Relaxed surfaces of Ba3V4O13 (C2/c)

Miller indices refer to the conventional cell with roughly a = 16.1 Å, b = 8.9 Å, c = 10.2 Å, beta = 114.4°. A slab's termination, or an adsorbate's site, needn't be the most stable one. Unless it was free, the lattice is the bulk crystal's, which may come from another functional.

A (10-1) slab (30 Ba, 130 O and 40 V atoms), relaxed in r2SCAN with the first 52 atoms held:
200
Lattice="8.8784 0 0 0 15.4735 0 0 0 40.8048" pbc="T T F"
O 7.654 2.045 17.727
O 1.407 3.952 17.689
O 5.664 9.782 17.727
O 3.032 11.689 17.689
Ba 7.357 7.435 17.819
Ba 5.96 15.172 17.819
Ba 1.521 1.232 18.073
Ba 2.918 8.969 18.073
O 7.471 4.716 18.202
O 1.225 6.623 18.165
O 5.846 12.453 18.202
O 3.215 14.36 18.165
V 7.165 3.201 18.851
V 6.152 10.938 18.851
O 4.868 7.22 18.985
O 8.45 14.957 18.985
O 5.387 2.959 19.096
O 7.931 10.696 19.096
O 2.83 2.481 20.169
O 1.609 10.218 20.169
O 8.026 3.016 20.287
O 5.292 10.753 20.287
V 4.234 3.33 20.365
Ba 0.888 5.056 20.402
O 3.754 5.056 20.402
V 4.234 6.782 20.44
V 0.205 11.067 20.365
O 0.685 12.793 20.402
Ba 3.551 12.793 20.402
V 0.205 14.519 20.44
O 8.026 7.096 20.517
O 5.292 14.833 20.517
O 2.83 7.632 20.636
O 1.609 15.368 20.636
O 5.387 7.154 21.709
O 7.931 14.891 21.709
O 4.868 2.892 21.82
O 8.45 10.629 21.82
V 7.165 6.911 21.953
V 6.152 14.648 21.953
O 1.225 3.49 22.64
O 7.471 5.397 22.603
O 3.215 11.226 22.64
O 5.846 13.133 22.603
Ba 2.918 1.143 22.732
Ba 1.521 8.88 22.732
Ba 7.357 2.677 22.986
Ba 5.96 10.414 22.986
O 5.664 0.331 23.078
O 1.407 6.161 23.116
O 7.654 8.068 23.078
O 3.032 13.897 23.116
O 6.239 6.927 8.012
O 7.079 14.664 8.012
O 7.833 1.922 8.533
O 5.484 9.659 8.533
Ba 6.806 4.471 8.553
Ba 6.511 12.207 8.553
O 4.312 3.989 8.928
O 0.127 11.725 8.928
V 7.056 0.498 9.052
V 6.262 8.234 9.052
O 5.312 0.896 9.361
O 8.005 8.633 9.361
O 1.618 7.704 10.331
O 2.821 15.441 10.331
O 7.809 0.094 10.503
O 5.509 7.831 10.503
Ba 0.825 1.963 10.628
V 4.057 4.035 10.555
Ba 3.614 9.7 10.628
V 0.382 11.772 10.555
V 4.194 0.772 10.706
O 8.346 4.271 10.731
V 0.245 8.508 10.706
O 4.972 12.008 10.731
O 2.801 5.01 10.908
O 1.638 12.746 10.908
O 3.575 2.414 11.125
O 0.864 10.15 11.125
O 5.653 4.516 11.231
O 7.664 12.253 11.231
O 4.867 0.031 12.029
V 7.235 4.096 12.004
O 8.451 7.768 12.029
V 6.083 11.833 12.004
O 7.333 2.546 12.613
O 5.985 10.282 12.613
O 1.151 0.595 12.866
Ba 1.462 6.038 12.902
O 3.289 8.332 12.866
Ba 2.977 13.774 12.902
O 7.581 5.186 13.238
Ba 6.006 7.517 13.156
O 5.736 12.922 13.238
Ba 7.311 15.253 13.156
O 1.27 3.269 13.37
O 3.169 11.006 13.37
V 1.647 1.761 13.987
O 4.046 5.7 13.994
V 2.792 9.498 13.987
O 0.393 13.437 13.994
O 3.429 1.539 14.228
O 1.011 9.276 14.228
O 6.014 1.035 15.247
O 7.304 8.772 15.247
O 0.794 1.55 15.418
O 3.645 9.286 15.418
V 4.615 1.885 15.473
O 5.111 3.605 15.521
Ba 7.947 3.616 15.475
V 4.63 5.331 15.489
V 8.703 9.622 15.473
O 8.207 11.342 15.521
Ba 5.371 11.353 15.475
V 8.688 13.068 15.489
O 0.779 5.66 15.618
O 3.66 13.397 15.618
O 6.027 6.187 15.706
O 7.29 13.923 15.706
O 3.446 5.739 16.716
O 0.994 13.476 16.716
O 4.007 1.442 16.935
O 0.432 9.179 16.935
V 1.683 5.469 17.028
V 2.757 13.206 17.028
V 1.683 4.644 23.777
V 2.757 12.38 23.777
O 0.432 0.934 23.869
O 4.007 8.67 23.869
O 3.446 4.373 24.088
O 0.994 12.11 24.088
O 6.027 3.926 25.099
O 7.29 11.663 25.099
O 0.779 4.453 25.187
O 3.66 12.189 25.187
V 8.703 0.491 25.332
V 4.63 4.781 25.316
O 5.111 6.507 25.284
Ba 7.947 6.496 25.329
V 4.615 8.227 25.332
V 8.688 12.518 25.316
Ba 5.371 14.233 25.329
O 8.207 14.244 25.284
O 3.645 0.826 25.387
O 0.794 8.563 25.387
O 7.304 1.341 25.558
O 6.014 9.077 25.558
O 1.011 0.837 26.577
O 3.429 8.573 26.577
V 2.792 0.615 26.818
O 4.046 4.413 26.81
V 1.647 8.351 26.818
O 0.393 12.15 26.81
O 1.27 6.843 27.435
O 3.169 14.58 27.435
Ba 6.006 2.596 27.649
O 7.581 4.927 27.567
Ba 7.311 10.333 27.649
O 5.736 12.664 27.567
O 3.289 1.781 27.939
Ba 1.462 4.075 27.903
O 1.151 9.518 27.939
Ba 2.977 11.812 27.903
O 7.333 7.567 28.192
O 5.985 15.304 28.192
O 8.451 2.345 28.776
V 7.235 6.016 28.8
O 4.867 10.082 28.776
V 6.083 13.753 28.8
O 5.653 5.597 29.574
O 7.664 13.333 29.574
O 3.575 7.699 29.679
O 0.864 15.436 29.679
O 2.801 5.103 29.897
O 1.638 12.84 29.897
V 0.245 1.604 30.099
O 8.346 5.841 30.074
V 4.194 9.341 30.099
O 4.972 13.578 30.074
Ba 3.614 0.413 30.176
V 4.057 6.077 30.25
Ba 0.825 8.149 30.176
V 0.382 13.814 30.25
O 5.509 2.282 30.302
O 7.809 10.018 30.302
O 1.618 2.408 30.474
O 2.821 10.145 30.474
O 8.005 1.48 31.444
O 5.312 9.217 31.444
V 6.262 1.878 31.753
V 7.056 9.615 31.753
O 4.312 6.124 31.877
O 0.127 13.861 31.877
O 5.484 0.454 32.272
Ba 6.806 5.642 32.251
O 7.833 8.191 32.272
Ba 6.511 13.379 32.251
O 6.239 3.186 32.793
O 7.079 10.922 32.793

A (111) slab (12 Ba, 52 O and 16 V atoms), relaxed in r2SCAN with the first 40 atoms held:
80
Lattice="9.1345 0 0 1.0191 13.5167 0 0 0 29.7843" pbc="T T F"
O 0.936 1.754 12.226
V 1.713 0.316 12.419
Ba 7.428 0.962 12.509
O 1.57 12.674 12.615
O 3.506 4.375 12.666
O 6.068 3.394 12.798
O 5.93 11.017 13.313
O 0.467 5.158 13.367
Ba 7.259 6.854 13.369
V 4.75 3.932 13.698
O 3.226 10.125 13.667
O 2.648 0.326 13.947
O 9.747 8.214 13.952
Ba 3.059 6.958 14.072
O 5.443 0.279 14.297
V 4.767 10.062 14.322
O 5.248 8.456 14.482
O 5.179 5.285 14.607
V 4.051 0.931 14.884
O 4.184 2.681 14.879
O 9.265 2.826 14.905
V 9.399 4.575 14.9
O 8.271 0.221 15.178
O 9.22 10.567 15.302
O 8.007 5.228 15.488
V 9.702 8.961 15.462
Ba 2.275 12.065 15.712
O 1.667 5.181 15.837
O 4.721 10.809 15.832
V 8.7 1.574 16.086
O 2.108 8.898 16.118
O 3.848 0.349 16.417
Ba 7.21 12.169 16.415
O 8.539 8.006 16.471
O 7.381 2.113 16.986
O 0.809 1.131 17.119
O 3.764 6.35 17.169
Ba 6.021 4.544 17.275
V 2.602 5.191 17.365
O 3.378 3.752 17.558
O 4.462 10.569 7.952
O 4.086 0.375 8.606
O 4.456 8.26 9.503
V 4.363 10.091 9.461
O 3.467 5.59 9.746
O 3.278 2.587 9.958
V 3.976 0.997 10.063
O 2.899 10.53 10.106
Ba 5.371 3.966 10.262
O 5.773 10.724 10.47
V 3.96 6.993 10.587
O 5.55 1.365 10.675
Ba 1.643 4.172 10.994
O 2.837 0.001 11.153
O 5.3 6.459 11.517
O 2.658 7.445 11.57
O 8.054 11.835 11.715
V 6.854 10.685 11.822
O 7.624 9.199 11.948
Ba 1.168 10.081 11.904
O 6.844 9.824 17.836
Ba 4.166 8.942 17.881
V 7.614 8.338 17.963
O 6.415 7.188 18.069
O 2.675 11.578 18.215
O 9.168 12.564 18.267
O 1.478 5.505 18.631
Ba 2.671 1.334 18.79
O 7.899 4.142 19.109
V 1.374 12.03 19.198
O 8.695 8.3 19.315
Ba 8.078 1.54 19.522
V 9.473 4.51 19.721
O 2.435 8.493 19.678
O 1.036 2.919 19.826
O 1.867 13.433 20.038
V 0.971 8.932 20.323
O 0.878 10.763 20.281
O 9.363 5.132 21.179
O 0.872 8.454 21.832
